Relaxed structures from a DFT study of an O vacancy near the interface of SiO2 on Si0.5Ge0.5(001) strained to Si

They can include metastable forms and reference structures, such as a clean host or a free molecule. Learned potentials proposed many of the starting structures, and made any amorphous part.

A periodic cell (Ge44H6O68Si89, charge +1, net moment 1 μB), relaxed in HSE06:
207
Lattice="10.8886 0 0 0 10.8886 0 0.5626 0.159 30.5215" pbc="T T T"
O 3 8.16 0.226
O 8.396 2.634 0.303
Si 1.852 7.041 0.642
Si 1.345 1.192 0.735
Si 4.408 4.101 0.67
Si 4.034 9.34 0.71
Si 7.3 1.496 0.789
Si 7.533 7.301 0.788
Si 9.172 9.053 0.759
Si 9.439 3.743 0.93
Ge 0.184 8.165 1.943
Si 2.88 5.367 1.959
Ge 5.691 8.209 2.003
Si 2.842 10.859 2.048
Ge 5.745 2.756 2.073
Si 8.331 5.473 2.056
Si 8.315 10.775 2.128
Ge 0.162 2.613 2.201
Ge 4.239 1.371 3.403
Si 1.576 4.062 3.443
Ge 4.274 6.75 3.366
Si 1.519 9.507 3.437
Si 7.039 4.124 3.506
Ge 9.756 6.769 3.455
Si 6.939 9.532 3.532
Ge 9.65 1.24 3.567
Si 2.921 2.747 4.835
Si 2.908 8.151 4.766
Si 8.358 8.173 4.829
Si 8.352 2.735 4.873
Ge 0.205 5.374 4.883
Ge 5.604 5.408 4.882
Ge 0.177 10.778 4.934
Ge 5.564 10.875 4.896
Ge 1.576 1.353 6.245
Ge 1.603 6.798 6.241
Si 4.182 9.49 6.239
Ge 6.993 1.374 6.271
Si 9.69 4.042 6.276
Si 4.224 4.069 6.274
Ge 7.022 6.806 6.256
Si 9.649 9.47 6.3
Si 8.339 5.385 7.644
Ge 5.606 8.195 7.649
Si 2.87 10.831 7.646
Ge 0.186 2.72 7.681
Ge 5.617 2.756 7.681
Si 2.899 5.407 7.67
Ge 0.184 8.154 7.663
Si 8.32 10.848 7.664
Ge 4.206 1.343 9.03
Ge 9.68 6.752 9.049
Ge 9.657 1.335 9.085
Si 1.572 4.065 9.068
Si 7.014 4.082 9.078
Ge 4.231 6.798 9.08
Si 1.541 9.514 9.066
Si 6.975 9.535 9.067
Si 8.325 8.157 10.403
Si 2.912 2.733 10.456
Si 8.329 2.744 10.487
Ge 5.631 5.407 10.484
Ge 11.061 5.369 10.468
Si 2.879 8.199 10.469
Ge 11.051 10.831 10.488
Ge 5.578 10.879 10.46
Si 9.618 9.471 11.822
Ge 1.585 1.349 11.863
Ge 6.933 1.397 11.887
Si 4.24 4.065 11.872
Si 9.683 4.059 11.892
Ge 1.562 6.77 11.86
Ge 7.029 6.809 11.877
Si 4.188 9.567 11.865
Ge 10.977 8.112 13.218
Ge 5.602 8.238 13.2
Si 8.242 10.795 13.172
Ge 11.09 2.723 13.266
Si 2.931 5.402 13.261
Si 8.361 5.409 13.289
Si 2.885 10.881 13.33
Ge 5.574 2.79 13.378
Ge 9.624 1.243 14.498
Ge 4.278 6.85 14.624
Si 1.479 9.441 14.562
Si 1.608 4.07 14.656
Si 7.034 4.147 14.738
Si 6.929 9.537 14.662
Ge 4.182 1.395 14.828
Ge 9.653 6.775 14.762
Si 8.391 2.657 15.948
Si 10.947 10.714 15.858
Si 2.823 8.169 15.976
Ge 11.147 5.387 16.083
Ge 5.821 5.705 16.111
Si 8.266 8.232 16.07
Si 3.019 2.984 16.228
Ge 5.639 10.888 16.163
O 1.082 0.863 16.599
Si 10.091 3.609 17.225
Si 4.235 4.594 17.35
Si 9.442 9.745 17.349
Si 7.337 1.165 17.4
Si 1.846 6.578 17.395
Si 3.999 9.62 17.353
Si 0.8 1.998 17.716
O 2.294 2.643 17.714
Ge 6.934 7.189 17.757
O 3.08 5.63 17.908
O 8.427 10.926 17.896
H 3.086 10.578 18.033
O 5.03 3.966 18.624
H 9.655 4.005 18.575
O 6.83 2.009 18.703
O 1.124 7.203 18.714
O 10.007 8.951 18.671
Si 5.346 8.579 18.894
O 11.188 1.225 19.051
Si 6.343 3.4 19.359
O 7.562 4.475 19.404
Si 10.646 7.666 19.424
O 9.607 6.412 19.451
Si 8.023 6.031 19.599
O 5.963 9.847 19.766
O 4.719 7.566 20.033
Si 10.906 1.248 20.631
O 5.871 3.098 20.863
O 11.037 8.146 20.922
O 9.324 1.194 21.038
O 0.647 2.62 21.173
O 7.724 6.362 21.178
O 4.655 0.796 21.305
Si 5.647 10.414 21.251
O 0.688 10.79 21.251
O 3.255 2.986 21.436
Si 4.54 7.694 21.634
Si 4.709 2.364 21.694
O 1.592 4.974 21.892
Si 10.925 9.444 21.87
O 7.033 10.906 21.909
Si 1.792 3.355 22.02
O 3.023 7.289 22.014
Si 8.596 0.254 22.144
O 4.928 9.209 22.074
O 9.349 9.714 22.149
O 5.497 6.674 22.439
Si 7.004 6.143 22.601
Si 2.313 6.083 22.814
O 7.006 4.596 23.1
O 5.156 2.609 23.238
O 0.765 9.163 23.28
O 1.581 2.82 23.531
O 8.767 0.934 23.608
O 3.447 5.26 23.628
O 7.703 7.037 23.768
O 1.313 6.685 23.927
Si 6.187 3.558 24.038
H 2.129 3.187 24.225
Si 0.658 8.062 24.442
O 10.018 7.735 24.788
O 7.166 2.591 24.885
Si 8.028 1.24 24.993
O 5.379 4.434 25.137
Si 3.933 5.129 25.142
Si 8.538 7.275 25.11
O 7.15 10.839 25.45
O 2.824 4.131 25.81
O 1.353 8.614 25.776
O 8.603 5.811 25.895
O 3.999 6.567 25.854
O 9.176 1.606 26.103
O 7.913 8.38 26.119
O 5.407 8.832 26.23
Si 6.845 9.571 26.422
H 2.82 10.59 26.354
O 0.81 2.522 26.536
Si 4.513 7.663 26.926
Si 2.132 9.428 26.927
Si 2.066 3.432 27.026
Si 10.241 2.155 27.128
Si 8.794 5.29 27.374
O 9.742 3.773 27.646
O 3.224 8.394 27.571
O 3.072 2.536 27.889
O 5.114 4.153 27.914
O 1.422 4.619 27.947
O 6.911 10.174 27.925
O 5.389 6.828 28.018
O 1.083 9.945 28.047
O 7.463 5.162 28.2
O 9.995 6.072 28.155
O 5.39 1.456 28.28
O 10.395 1.171 28.379
Si 4.524 2.784 28.569
Si 10.878 4.794 28.601
Si 5.896 5.407 28.584
Si 6.197 0.245 29.021
Si 11.044 10.725 29.107
O 9.922 9.722 29.696
O 7.312 0.949 29.94
H 7.774 7.182 29.887
O 5.175 10.241 29.887
O 4.411 3.107 30.144
O 10.84 4.448 30.121
H 2.464 2.229 30.235
O 5.744 5.335 30.186
O 0.967 0.305 30.404

A periodic cell (Ge44H6O68Si89), relaxed in HSE06:
207
Lattice="10.8886 0 0 0 10.8886 0 0.5626 0.159 30.5215" pbc="T T T"
O 2.773 8.058 0.036
O 8.389 2.671 0.249
Si 1.587 6.926 0.42
Si 4.41 4.153 0.625
Si 3.848 9.214 0.557
Si 1.321 1.205 0.708
Si 9.12 9.096 0.733
Si 7.287 1.551 0.772
Si 7.481 7.338 0.772
Si 9.45 3.775 0.884
Si 2.76 5.36 1.829
Ge 0.107 8.134 1.885
Ge 5.563 8.186 1.912
Si 8.27 5.469 2.009
Si 2.782 10.793 1.974
Ge 5.704 2.782 2.053
Si 8.26 10.804 2.111
Ge 0.09 2.574 2.19
Ge 4.194 1.331 3.323
Ge 4.163 6.72 3.283
Si 1.522 4.041 3.377
Ge 9.686 6.757 3.417
Si 1.46 9.464 3.381
Si 6.838 9.523 3.447
Si 6.995 4.13 3.486
Ge 9.6 1.218 3.571
Si 2.852 8.132 4.726
Si 2.874 2.718 4.763
Ge 0.157 5.36 4.83
Ge 5.517 5.4 4.823
Si 8.274 8.168 4.764
Si 8.304 2.733 4.854
Ge 0.13 10.734 4.901
Ge 5.51 10.866 4.853
Ge 1.529 1.332 6.193
Ge 6.94 1.361 6.237
Si 4.166 4.041 6.225
Si 9.649 4.039 6.245
Ge 1.548 6.779 6.203
Ge 6.948 6.796 6.201
Si 4.13 9.477 6.198
Si 9.579 9.445 6.257
Ge 0.146 2.704 7.641
Ge 5.565 2.744 7.646
Si 2.848 5.386 7.629
Si 8.281 5.381 7.599
Ge 11.013 8.135 7.625
Ge 5.557 8.188 7.616
Si 2.822 10.82 7.61
Si 8.27 10.835 7.63
Ge 4.16 1.329 9.002
Ge 9.615 1.323 9.05
Si 1.528 4.047 9.039
Si 6.968 4.071 9.043
Ge 9.627 6.738 9.02
Ge 4.184 6.781 9.043
Si 1.489 9.5 9.028
Si 6.93 9.522 9.04
Si 2.871 2.721 10.433
Ge 11.017 5.357 10.439
Si 8.283 8.149 10.381
Si 2.835 8.188 10.433
Ge 5.537 10.87 10.437
Si 8.289 2.734 10.457
Ge 5.59 5.397 10.456
Ge 11.009 10.821 10.46
Ge 1.546 1.336 11.842
Ge 1.524 6.762 11.833
Si 9.58 9.462 11.803
Si 4.148 9.553 11.841
Ge 6.898 1.385 11.866
Si 9.643 4.048 11.869
Si 4.206 4.052 11.85
Ge 6.989 6.799 11.857
Ge 11.055 2.714 13.247
Si 2.903 5.399 13.238
Ge 10.949 8.109 13.2
Ge 5.568 8.233 13.186
Si 8.207 10.784 13.162
Si 8.327 5.401 13.271
Si 2.852 10.871 13.312
Ge 5.543 2.78 13.363
Ge 9.593 1.233 14.486
Si 1.582 4.065 14.629
Ge 4.256 6.839 14.618
Si 1.452 9.434 14.556
Si 7.002 4.14 14.727
Ge 9.625 6.772 14.743
Si 6.895 9.527 14.662
Ge 4.155 1.379 14.818
Si 8.358 2.648 15.937
Si 10.922 10.713 15.854
Si 2.801 8.16 15.97
Ge 11.123 5.382 16.06
Ge 5.812 5.708 16.117
Si 8.243 8.221 16.068
Si 3.005 2.99 16.201
Ge 5.606 10.874 16.177
O 1.052 0.866 16.596
Si 10.059 3.612 17.203
Si 4.224 4.59 17.344
Si 9.418 9.741 17.343
Si 7.31 1.166 17.409
Si 1.822 6.566 17.381
Si 3.981 9.582 17.378
Si 0.781 2.015 17.704
O 2.274 2.659 17.684
Ge 6.946 7.173 17.788
O 3.059 5.621 17.894
O 8.405 10.925 17.889
H 3.059 10.537 18.052
H 9.616 4.022 18.546
O 5.019 3.963 18.618
O 6.82 2.02 18.712
O 1.097 7.191 18.697
O 9.985 8.94 18.657
Si 5.36 8.558 18.919
O 11.192 1.274 19.055
Si 6.323 3.406 19.383
O 7.543 4.481 19.44
Si 10.636 7.671 19.432
O 9.598 6.417 19.494
Si 8.021 6.024 19.688
O 5.958 9.859 19.747
O 4.826 7.53 20.089
Si 10.932 1.284 20.642
O 5.843 3.117 20.88
O 11.057 8.178 20.906
O 9.351 1.226 21.033
O 0.688 2.64 21.2
Si 5.674 10.428 21.241
O 0.72 10.815 21.223
O 4.671 0.799 21.291
O 7.774 6.31 21.283
O 3.267 2.971 21.556
Si 4.627 7.692 21.693
Si 4.728 2.349 21.752
O 1.625 4.998 21.913
Si 10.961 9.476 21.863
O 7.071 10.92 21.86
O 3.101 7.286 22.022
Si 8.622 0.287 22.146
Si 1.798 3.38 22.096
O 4.974 9.229 22.081
O 9.387 9.751 22.146
O 5.596 6.737 22.554
Si 7.073 6.115 22.737
Si 2.363 6.102 22.833
O 6.984 4.556 23.177
O 0.839 9.199 23.245
O 5.237 2.518 23.278
O 8.769 0.982 23.588
O 1.518 2.883 23.604
O 3.49 5.265 23.634
O 1.363 6.734 23.925
O 7.818 6.901 23.944
Si 6.204 3.497 24.13
H 1.922 3.325 24.354
Si 0.723 8.123 24.436
O 10.079 7.852 24.779
Si 8.156 1.265 25.047
O 7.215 2.575 24.978
O 5.313 4.331 25.193
Si 3.944 5.172 25.168
Si 8.687 7.246 25.266
O 7.303 10.846 25.517
O 1.463 8.689 25.734
O 4.16 6.64 25.782
O 2.727 4.386 25.895
O 9.397 1.601 26.027
O 8.942 5.901 26.142
O 8.005 8.379 26.207
O 5.499 8.882 26.256
Si 6.955 9.581 26.474
H 2.891 10.651 26.45
O 0.828 2.823 26.787
Si 4.614 7.69 26.922
Si 2.198 9.458 26.945
Si 10.223 2.326 27.206
Si 2.109 3.703 27.22
O 3.291 8.394 27.548
O 9.45 3.694 27.628
Si 9.134 5.291 27.633
O 3.236 2.719 27.815
O 5.493 4.139 27.949
O 5.457 6.832 28.019
O 1.099 9.912 28.05
O 6.97 10.165 27.988
O 5.41 1.434 28.267
O 1.789 4.878 28.286
O 10.396 1.185 28.352
O 7.722 5.48 28.4
O 10.351 6.11 28.374
Si 4.679 2.85 28.517
Si 6.127 5.481 28.624
Si 6.16 0.211 29.03
Si 11.037 10.753 29.057
Si 0.77 5.668 29.285
O 9.916 9.752 29.681
O 5.073 10.17 29.801
H 7.756 7.283 29.864
O 7.216 0.905 30.026
O 4.478 3.152 30.093
O 5.797 5.405 30.218
H 2.509 2.273 30.269
O 11.017 4.557 30.28
O 0.982 0.319 30.354

A periodic cell (Ge44H6O68Si89, charge -1, net moment 1 μB), relaxed in HSE06:
207
Lattice="10.8886 0 0 0 10.8886 0 0.5626 0.159 30.5215" pbc="T T T"
Ge 10.719 7.268 0.319
O 8.382 2.599 0.363
O 2.975 8.233 0.424
Si 9.027 8.949 0.42
Si 1.322 1.052 0.675
Si 7.395 7.257 0.738
Si 7.26 1.492 0.791
Si 9.445 3.77 0.805
Si 4.278 4.279 0.773
Si 4.067 9.406 0.788
Si 1.821 7.58 1.438
Ge 0.252 2.673 2.045
Si 8.401 5.507 2.009
Si 8.385 10.669 2.023
Ge 5.696 2.806 2.069
Ge 5.69 8.208 2.059
Si 2.821 10.831 2.12
Si 2.835 5.536 2.178
Ge 9.941 6.948 3.193
Si 1.665 9.172 3.312
Ge 9.777 1.179 3.396
Ge 4.235 1.383 3.405
Si 1.574 4.048 3.483
Si 7.13 4.095 3.45
Ge 4.405 6.722 3.512
Si 7.026 9.5 3.523
Ge 0.231 10.573 4.73
Si 8.449 2.654 4.774
Ge 0.137 5.417 4.784
Si 8.43 8.088 4.77
Ge 5.61 10.857 4.844
Si 2.922 2.715 4.856
Ge 5.731 5.312 4.918
Si 3.03 8.1 4.872
Ge 1.583 1.202 6.141
Ge 7.058 1.343 6.21
Si 9.726 4.01 6.209
Ge 1.614 6.722 6.212
Si 9.683 9.415 6.234
Si 4.261 4.027 6.274
Ge 7.103 6.768 6.253
Si 4.274 9.486 6.269
Ge 0.217 2.636 7.585
Ge 5.673 2.708 7.649
Si 8.39 5.327 7.63
Ge 0.221 8.117 7.624
Ge 5.67 8.145 7.647
Si 2.906 10.797 7.635
Si 8.367 10.806 7.613
Si 2.919 5.359 7.658
Ge 4.246 1.313 9.009
Ge 9.683 1.306 9.045
Si 1.595 3.982 9.021
Ge 9.724 6.714 9.025
Si 1.569 9.472 9.044
Si 7.031 9.495 9.046
Si 7.044 4.047 9.063
Ge 4.247 6.769 9.061
Si 2.943 2.693 10.439
Ge 0.207 5.312 10.432
Si 8.364 8.115 10.389
Ge 5.611 10.834 10.436
Si 8.356 2.706 10.469
Ge 5.649 5.374 10.463
Si 2.898 8.164 10.459
Ge 11.072 10.797 10.458
Ge 1.604 1.312 11.843
Ge 1.578 6.727 11.842
Si 9.643 9.441 11.807
Ge 6.956 1.36 11.871
Si 4.259 4.037 11.857
Si 9.701 4.031 11.875
Ge 7.045 6.778 11.861
Si 4.209 9.535 11.851
Ge 11.107 2.691 13.249
Ge 10.99 8.076 13.207
Ge 5.615 8.207 13.194
Si 8.262 10.759 13.166
Si 2.95 5.372 13.252
Si 8.374 5.38 13.28
Si 2.9 10.849 13.318
Ge 5.595 2.762 13.362
Ge 9.636 1.221 14.494
Si 1.614 4.047 14.642
Ge 4.285 6.824 14.625
Si 1.48 9.418 14.555
Si 7.041 4.127 14.736
Si 6.937 9.511 14.66
Ge 4.194 1.375 14.813
Ge 9.651 6.756 14.763
Si 8.393 2.632 15.947
Si 10.945 10.688 15.863
Si 2.812 8.138 15.97
Ge 11.15 5.361 16.075
Ge 5.829 5.689 16.123
Si 8.248 8.198 16.088
Si 3.03 2.969 16.209
Ge 5.645 10.87 16.16
O 1.067 0.823 16.643
Si 10.09 3.589 17.224
Si 4.235 4.577 17.349
Si 3.984 9.604 17.325
Si 9.429 9.719 17.345
Si 7.335 1.154 17.414
Si 1.831 6.554 17.405
Si 0.809 1.989 17.733
O 2.305 2.627 17.694
Ge 6.911 7.177 17.803
O 3.073 5.608 17.908
O 8.428 10.912 17.901
H 3.07 10.568 17.994
O 5.023 3.947 18.627
H 9.636 4.004 18.563
O 6.83 2.006 18.715
O 1.094 7.161 18.728
O 10.002 8.928 18.664
Si 5.289 8.574 18.899
O 0.353 1.272 19.106
Si 6.326 3.388 19.388
O 7.542 4.468 19.448
Si 10.625 7.652 19.447
O 9.573 6.407 19.502
Si 7.99 6.025 19.675
O 5.874 9.867 19.749
O 4.632 7.585 20.038
Si 10.906 1.268 20.678
O 5.835 3.092 20.884
O 11.01 8.16 20.933
O 9.306 1.212 20.991
Si 5.581 10.437 21.241
O 4.592 0.82 21.323
O 0.643 2.612 21.285
O 7.694 6.346 21.252
O 0.657 10.79 21.283
O 3.232 3.025 21.528
Si 4.468 7.713 21.647
Si 4.683 2.38 21.756
O 6.987 10.933 21.834
Si 10.862 9.453 21.891
O 1.542 4.987 21.993
O 2.956 7.308 22.043
Si 8.543 0.293 22.101
Si 1.772 3.373 22.142
O 4.865 9.233 22.066
O 9.28 9.741 22.102
O 5.439 6.701 22.427
Si 6.939 6.182 22.682
Si 2.262 6.12 22.897
O 6.902 4.645 23.194
O 5.165 2.593 23.285
O 0.648 9.172 23.318
O 8.69 1.015 23.528
O 1.581 2.833 23.648
O 3.409 5.319 23.702
O 7.591 7.106 23.839
O 1.253 6.738 23.985
Si 6.131 3.573 24.143
H 1.944 3.299 24.404
Si 0.535 8.087 24.504
O 9.903 7.726 24.82
O 7.174 2.64 24.94
Si 8.057 1.287 24.983
O 5.243 4.385 25.228
Si 3.857 5.211 25.243
Si 8.417 7.303 25.22
O 7.128 10.896 25.382
O 4.035 6.688 25.848
O 1.208 8.683 25.822
O 9.309 1.519 25.98
O 2.652 4.4 25.955
O 8.419 5.876 25.99
O 7.831 8.487 26.17
O 5.329 8.953 26.256
H 2.666 10.689 26.31
Si 6.769 9.695 26.42
O 0.557 3.07 26.745
Si 2.002 9.541 26.937
Si 4.436 7.789 26.966
Si 10.019 2.394 27.145
Si 1.846 3.898 27.268
O 9.024 3.642 27.431
Si 8.682 5.225 27.453
O 3.12 8.522 27.555
O 6.753 10.421 27.867
O 2.827 2.868 28.038
O 5.012 4.282 28.047
O 9.89 6.071 28.117
O 5.232 6.97 28.116
O 0.974 10.084 28.058
O 1.479 5.196 28.173
O 7.345 5.399 28.315
O 10.303 1.351 28.35
O 5.087 1.59 28.469
Si 4.29 2.981 28.713
Si 5.798 5.559 28.683
Si 6.037 0.387 29.043
Si 10.854 10.88 29.048
Si 11.125 5.721 29.128
O 9.616 9.918 29.475
O 7.185 1.076 29.926
O 10.711 4.357 29.914
H 7.53 7.128 29.878
O 5.162 10.238 29.915
H 2.667 1.687 30.064
O 4.142 3.342 30.285
O 5.616 5.488 30.29
O 0.712 0.318 30.448

A periodic cell (Ge44H6O68Si89, charge -2), relaxed in HSE06:
207
Lattice="10.8886 0 0 0 10.8886 0 0.5626 0.159 30.5215" pbc="T T T"
O 8.399 2.607 0.34
Ge 10.627 7.086 0.409
O 2.949 8.255 0.39
Si 9.09 8.943 0.444
Si 1.349 1.058 0.695
Si 9.474 3.79 0.747
Si 7.427 7.292 0.743
Si 7.284 1.504 0.796
Si 4.302 4.284 0.782
Si 4.056 9.401 0.796
Si 1.789 7.568 1.381
Si 8.537 5.583 1.942
Ge 0.255 2.691 2.032
Si 8.397 10.673 2.026
Ge 5.737 2.837 2.086
Ge 5.687 8.202 2.058
Si 2.822 10.822 2.145
Si 2.845 5.555 2.164
Ge 9.935 7.047 3.281
Si 1.625 9.14 3.29
Ge 9.771 1.204 3.395
Ge 4.237 1.411 3.4
Si 7.193 4.172 3.425
Si 1.563 4.08 3.471
Ge 4.4 6.729 3.521
Si 7.016 9.51 3.528
Ge 0.214 10.573 4.718
Si 2.905 2.737 4.85
Si 8.439 2.681 4.768
Ge 0.118 5.436 4.791
Si 8.374 8.1 4.84
Ge 5.597 10.874 4.841
Ge 5.737 5.312 4.912
Si 3.005 8.103 4.867
Ge 1.565 1.212 6.131
Ge 7.054 1.357 6.204
Si 9.716 4.022 6.213
Ge 1.603 6.725 6.223
Si 9.661 9.441 6.247
Si 4.251 4.045 6.271
Ge 7.051 6.778 6.292
Si 4.251 9.498 6.26
Ge 0.2 2.642 7.585
Ge 5.662 2.719 7.642
Si 8.374 5.338 7.635
Ge 0.205 8.13 7.623
Si 2.888 10.81 7.631
Si 8.354 10.827 7.626
Si 2.908 5.365 7.668
Ge 5.622 8.156 7.665
Ge 4.235 1.322 9.005
Si 1.581 3.986 9.021
Ge 9.71 6.725 9.027
Si 1.553 9.483 9.045
Si 7.011 9.504 9.046
Ge 9.666 1.323 9.06
Si 7.029 4.055 9.065
Ge 4.215 6.78 9.084
Si 2.931 2.7 10.439
Ge 11.079 5.317 10.431
Si 8.347 8.123 10.39
Ge 5.596 10.842 10.437
Si 8.34 2.723 10.479
Ge 5.634 5.383 10.466
Si 2.87 8.175 10.473
Ge 11.056 10.805 10.462
Ge 1.592 1.318 11.844
Ge 1.556 6.732 11.849
Si 9.627 9.446 11.81
Ge 6.941 1.367 11.874
Si 4.245 4.043 11.86
Si 9.686 4.045 11.883
Ge 7.035 6.783 11.864
Si 4.193 9.545 11.854
Ge 11.095 2.698 13.249
Ge 10.967 8.077 13.214
Ge 5.603 8.214 13.193
Si 8.249 10.766 13.168
Si 2.934 5.377 13.254
Si 8.361 5.389 13.291
Si 2.885 10.855 13.323
Ge 5.579 2.767 13.366
Ge 9.627 1.225 14.495
Si 1.602 4.051 14.646
Ge 4.273 6.829 14.623
Si 1.465 9.42 14.555
Si 7.028 4.129 14.741
Si 6.925 9.515 14.662
Ge 4.179 1.38 14.819
Ge 9.634 6.76 14.778
Si 8.383 2.635 15.949
Si 10.933 10.69 15.864
Si 2.799 8.141 15.969
Ge 11.137 5.362 16.082
Ge 5.815 5.692 16.124
Si 8.234 8.204 16.094
Si 3.018 2.973 16.214
Ge 5.633 10.874 16.162
O 1.056 0.819 16.653
Si 10.081 3.586 17.231
Si 3.973 9.605 17.326
Si 9.417 9.724 17.348
Si 7.325 1.156 17.413
Si 4.223 4.582 17.352
Si 1.823 6.556 17.403
Si 0.801 1.987 17.739
O 2.294 2.63 17.702
Ge 6.898 7.179 17.802
O 3.063 5.612 17.917
O 8.419 10.917 17.91
H 3.062 10.565 18.006
O 5.013 3.953 18.633
H 9.631 3.995 18.575
O 6.821 2.01 18.715
O 1.089 7.169 18.727
O 9.993 8.934 18.671
Si 5.278 8.572 18.897
O 0.355 1.268 19.117
Si 6.319 3.392 19.386
O 7.534 4.473 19.448
Si 10.619 7.655 19.444
O 9.569 6.409 19.492
Si 7.984 6.031 19.669
O 5.865 9.864 19.751
O 4.622 7.584 20.039
Si 10.91 1.259 20.687
O 5.836 3.09 20.883
O 11.008 8.152 20.933
O 9.309 1.202 20.998
O 7.701 6.352 21.248
Si 5.58 10.43 21.244
O 4.595 0.816 21.333
O 0.647 2.602 21.297
O 0.658 10.78 21.293
O 3.237 3.019 21.531
Si 4.469 7.706 21.648
Si 4.69 2.377 21.761
O 6.99 10.922 21.832
Si 10.862 9.439 21.898
O 1.546 4.977 22.001
O 2.957 7.301 22.047
Si 8.545 0.279 22.104
O 4.866 9.225 22.07
O 9.28 9.727 22.102
Si 1.779 3.364 22.152
O 5.444 6.691 22.417
Si 6.947 6.181 22.678
Si 2.272 6.11 22.904
O 6.922 4.639 23.18
O 5.179 2.592 23.286
O 0.648 9.153 23.322
O 8.694 0.994 23.531
O 1.597 2.821 23.655
O 3.43 5.312 23.694
O 7.59 7.11 23.833
O 1.266 6.726 23.994
Si 6.156 3.57 24.138
H 1.969 3.279 24.415
Si 0.539 8.07 24.515
O 9.907 7.699 24.815
O 7.195 2.631 24.93
Si 8.066 1.269 24.99
O 5.275 4.39 25.218
Si 3.873 5.188 25.238
Si 8.416 7.291 25.221
O 7.123 10.888 25.387
O 1.209 8.672 25.828
O 2.682 4.33 25.913
O 4.028 6.663 25.854
O 9.322 1.487 25.978
O 8.394 5.859 25.973
O 7.845 8.485 26.165
O 5.341 8.929 26.245
H 2.694 10.657 26.289
Si 6.773 9.683 26.429
O 0.584 3.018 26.718
Si 2.019 9.527 26.94
Si 4.449 7.767 26.966
Si 10.038 2.371 27.14
Si 1.871 3.852 27.241
O 9.04 3.623 27.389
Si 8.703 5.207 27.435
O 3.136 8.504 27.551
O 6.753 10.405 27.873
O 2.858 2.842 28.026
O 5.036 4.274 28.04
O 9.929 6.053 28.044
O 1.51 5.169 28.1
O 5.266 6.954 28.1
O 1.005 10.098 28.051
O 10.314 1.339 28.349
O 7.377 5.376 28.317
O 5.115 1.586 28.469
Si 4.314 2.976 28.717
Si 5.829 5.546 28.684
Si 6.052 0.381 29.06
Si 11.171 5.725 29.075
Si 10.882 10.877 29.057
O 9.659 9.908 29.486
O 10.727 4.331 29.83
O 7.204 1.071 29.933
H 7.559 7.162 29.88
O 5.167 10.243 29.928
H 2.708 1.697 30.095
O 4.168 3.35 30.283
O 5.638 5.488 30.286
O 0.749 0.333 30.442
